Relaxed point defects in MgCdGe2As4 (I-4)

Each is one defect in a periodic cell, named by the atoms that it adds and removes. Nearby atoms may have rearranged, and its site needn't be the most stable one. Unless it was free, the lattice is the bulk crystal's, which may come from another functional.

Zn in place of one Ge atom (As24Cd6Ge11Mg6Zn, charge -2), relaxed in r2SCAN+rVV10:
48
Lattice="2.9747 -8.9241 -5.571 2.9747 8.9241 -5.571 8.9241 -2.9747 5.571" pbc="T T T"
Mg 5.939 -0.006 -11.093
Ge 8.932 -0.072 -8.374
Cd 6.025 -2.945 -8.333
Cd 5.88 2.942 -8.323
As 4.449 -4.604 -6.945
As 7.476 -1.294 -6.938
As 4.408 1.314 -6.914
Ge 5.946 -5.964 -5.576
Mg 8.869 -2.956 -5.626
Zn 5.94 -0.004 -5.588
Ge 11.865 0.004 -5.579
Mg 2.996 2.963 -5.6
Ge 5.967 5.912 -5.571
Mg 2.986 -2.955 -5.541
Mg 8.919 2.926 -5.503
As 4.626 -7.462 -4.176
As 7.267 -4.439 -4.203
As 4.64 -1.536 -4.23
As 10.508 -1.503 -4.232
As 7.255 1.499 -4.213
As 4.632 4.419 -4.193
As 13.212 -4.43 -4.142
Cd 8.924 -5.932 -2.791
Ge 5.877 -2.997 -2.805
Ge 11.88 -2.894 -2.78
Cd 3.012 -0.073 -2.818
Cd 8.907 0.062 -2.811
Ge 6.02 2.965 -2.803
Ge 11.907 2.975 -2.77
Cd 8.914 5.952 -2.78
As 10.434 -10.253 -1.353
As 7.409 -7.594 -1.402
As 10.44 -4.295 -1.376
As 7.428 -1.681 -1.416
As 4.481 1.658 -1.406
As 4.491 -4.37 -1.347
As 1.471 -1.644 -1.331
As 10.439 1.655 -1.336
As 7.415 4.323 -1.33
Mg 5.975 0.002 -0.083
Ge 8.924 -2.975 -0.006
Ge 8.935 2.998 0.019
As 4.356 -1.463 1.311
As 10.244 -7.408 1.353
As 7.594 -4.483 1.382
As 10.272 -1.474 1.382
As 7.586 1.459 1.359
Ge 8.931 -0.004 2.783

Zn in place of one Ge atom (As24Cd6Ge11Mg6Zn, atomic moments summing to 1.1 μB), relaxed in r2SCAN+rVV10:
48
Lattice="2.9747 -8.9241 -5.571 2.9747 8.9241 -5.571 8.9241 -2.9747 5.571" pbc="T T T"
Mg 5.949 0.007 -11.132
Cd 6.015 -3.038 -8.392
Ge 8.92 0.005 -8.351
Cd 5.919 2.992 -8.307
As 7.491 -1.382 -6.952
As 4.459 -4.618 -6.947
As 4.447 1.305 -6.91
Ge 5.926 -5.992 -5.562
Mg 8.984 -3.004 -5.581
Ge 5.988 -0.029 -5.575
Mg 8.907 2.953 -5.558
Ge 5.918 5.951 -5.566
As 4.574 -7.45 -4.152
As 7.278 -4.459 -4.224
As 13.277 -4.455 -4.158
As 4.617 -1.517 -4.208
As 10.589 -1.515 -4.188
As 7.241 1.506 -4.218
As 4.657 4.381 -4.245
Cd 8.931 -5.95 -2.822
Ge 5.949 -2.987 -2.802
Ge 11.919 -2.989 -2.768
Cd 2.982 -0.003 -2.776
Cd 8.899 0.008 -2.84
Ge 11.888 2.973 -2.79
Zn 5.964 2.956 -2.711
Cd 8.913 5.971 -2.741
As 10.446 -10.236 -1.375
As 7.434 -7.586 -1.374
As 4.482 -4.296 -1.355
As 10.416 -4.31 -1.375
As 1.448 -1.63 -1.389
As 7.412 -1.639 -1.39
As 4.423 1.643 -1.381
As 10.396 1.649 -1.397
As 7.447 4.283 -1.39
Ge 8.931 -8.917 0.004
Mg 11.902 -5.943 -0.016
Ge 8.913 -2.97 0
Mg 5.927 0.023 -0.039
Mg 11.894 0.016 -0.019
Ge 8.946 3.03 0.005
As 7.599 1.477 1.333
As 10.265 -7.407 1.373
As 7.565 -4.472 1.379
As 4.303 -1.459 1.369
As 10.256 -1.463 1.368
Ge 8.931 0.016 2.775

Zn in place of one Ge atom (As24Cd6Ge11Mg6Zn, charge +2), relaxed in r2SCAN+rVV10:
48
Lattice="2.9747 -8.9241 -5.571 2.9747 8.9241 -5.571 8.9241 -2.9747 5.571" pbc="T T T"
Cd 6.019 -3.034 -8.403
Ge 8.913 0.022 -8.341
Cd 5.923 2.999 -8.339
As 4.472 -4.6 -6.957
As 7.478 -1.378 -6.964
As 4.462 1.314 -6.934
Ge 5.926 -5.967 -5.551
Mg 8.967 -2.996 -5.593
Ge 5.963 -0.025 -5.571
Ge 11.893 0.012 -5.558
Mg 8.915 2.977 -5.559
Ge 5.947 5.946 -5.55
As 4.661 4.359 -4.25
As 4.577 -7.453 -4.171
As 7.291 -4.464 -4.213
As 13.281 -4.439 -4.155
As 4.614 -1.529 -4.205
As 10.583 -1.532 -4.201
As 7.24 1.512 -4.23
Cd 8.891 -0.009 -2.852
Cd 8.934 -5.948 -2.809
Ge 5.959 -2.979 -2.792
Ge 11.908 -2.983 -2.751
Cd 2.966 -0.033 -2.779
Ge 11.892 2.953 -2.769
Zn 5.984 2.938 -2.67
As 10.428 -10.233 -1.383
As 7.432 -7.582 -1.373
As 4.478 -4.307 -1.372
As 10.412 -4.314 -1.369
As 1.445 -1.647 -1.376
As 7.422 -1.64 -1.385
As 4.385 1.636 -1.404
As 10.369 1.636 -1.407
As 7.471 4.288 -1.406
Mg 5.947 0.038 -0.052
Mg 11.898 -11.883 -0.004
Mg 11.897 -5.94 -0.013
Ge 8.918 -2.974 0.02
Mg 11.889 -0.008 -0.028
Ge 8.961 3.032 0.031
As 7.598 1.483 1.339
As 10.261 -7.411 1.365
As 7.572 -4.48 1.395
As 10.252 -1.461 1.381
As 4.309 -1.44 1.368
Cd 5.946 -2.942 2.813
Ge 8.933 0.021 2.798

Zn in place of one Ge atom (As24Cd6Ge11Mg6Zn, charge -1, atomic moments summing to 0.6 μB), relaxed in r2SCAN+rVV10:
48
Lattice="2.9747 -8.9241 -5.571 2.9747 8.9241 -5.571 8.9241 -2.9747 5.571" pbc="T T T"
Mg 5.953 -0.004 -11.117
Cd 6.023 -3.055 -8.38
Ge 8.927 -0.025 -8.349
Cd 5.911 2.989 -8.287
As 4.459 -4.63 -6.931
As 7.499 -1.392 -6.935
As 4.445 1.296 -6.892
Mg 8.997 -3.027 -5.571
Ge 6.014 -0.03 -5.567
Mg 8.913 2.934 -5.583
Ge 5.907 5.955 -5.579
Ge 5.921 -6.024 -5.544
As 4.66 4.389 -4.265
As 7.261 -4.451 -4.229
As 4.62 -1.504 -4.21
As 10.586 -1.506 -4.18
As 7.238 1.543 -4.23
As 4.567 -7.462 -4.124
As 13.276 -4.463 -4.146
Cd 8.928 -5.957 -2.847
Ge 5.945 -2.984 -2.801
Ge 11.922 -2.988 -2.769
Cd 3.002 0.026 -2.77
Cd 8.888 0.032 -2.838
Zn 5.952 2.967 -2.717
Cd 8.91 5.953 -2.74
As 10.452 -10.255 -1.366
As 7.448 -7.601 -1.388
As 4.484 -4.287 -1.355
As 10.413 -4.311 -1.387
As 1.454 -1.611 -1.403
As 7.406 -1.623 -1.39
As 4.436 1.679 -1.377
As 10.398 1.665 -1.396
As 7.453 4.287 -1.384
Ge 8.94 -8.925 0.003
Mg 11.904 -5.938 -0.015
Ge 8.911 -2.965 -0.012
Mg 5.883 0.027 -0.045
Mg 11.891 0.023 -0.024
Ge 8.934 3.031 0.01
As 7.604 1.455 1.322
As 10.266 -7.402 1.378
As 7.563 -4.467 1.351
As 4.305 -1.475 1.363
As 10.256 -1.457 1.36
Ge 8.91 -5.933 2.774
Ge 8.926 0.01 2.784

Zn in place of one Ge atom (As24Cd6Ge11Mg6Zn, charge +1, atomic moments summing to 0.6 μB), relaxed in r2SCAN+rVV10:
48
Lattice="2.9747 -8.9241 -5.571 2.9747 8.9241 -5.571 8.9241 -2.9747 5.571" pbc="T T T"
Cd 5.954 -2.997 -8.407
Ge 8.903 -0.044 -8.352
Cd 5.912 2.953 -8.401
As 4.448 -4.612 -6.964
As 7.351 -1.297 -7.003
As 4.492 1.275 -6.987
Ge 5.938 -5.961 -5.587
Mg 8.836 -2.917 -5.613
Ge 11.877 -0.019 -5.581
Ge 5.962 5.926 -5.562
Mg 8.956 2.93 -5.503
Zn 5.933 -0.004 -5.439
As 4.624 -7.474 -4.219
As 7.266 -4.437 -4.229
As 13.215 -4.444 -4.22
As 4.619 -1.605 -4.219
As 10.527 -1.514 -4.234
As 7.238 1.55 -4.195
As 4.632 4.393 -4.23
Cd 8.909 -5.967 -2.824
Ge 5.906 -3.032 -2.752
Ge 11.888 -2.977 -2.769
Cd 3.001 -0.048 -2.829
Cd 8.915 0.023 -2.821
Ge 11.897 2.979 -2.767
Cd 8.918 5.947 -2.788
Ge 5.986 3.003 -2.747
As 10.431 -10.262 -1.38
As 7.409 -7.603 -1.398
As 10.401 -4.326 -1.394
As 1.494 -1.655 -1.368
As 7.417 -1.668 -1.407
As 4.471 1.64 -1.411
As 10.402 1.655 -1.379
As 4.456 -4.397 -1.35
As 7.407 4.359 -1.33
Mg 5.942 -0.002 -0.054
Mg 11.916 -0.032 -0.058
Mg 11.885 -5.969 0.004
Ge 8.935 -2.97 0
Ge 8.892 2.985 0.016
Mg 11.893 5.947 -0.005
As 4.33 -1.479 1.345
As 7.58 1.436 1.348
As 10.216 -7.411 1.352
As 7.599 -4.471 1.368
As 10.281 -1.472 1.361
Ge 8.927 -0.003 2.784
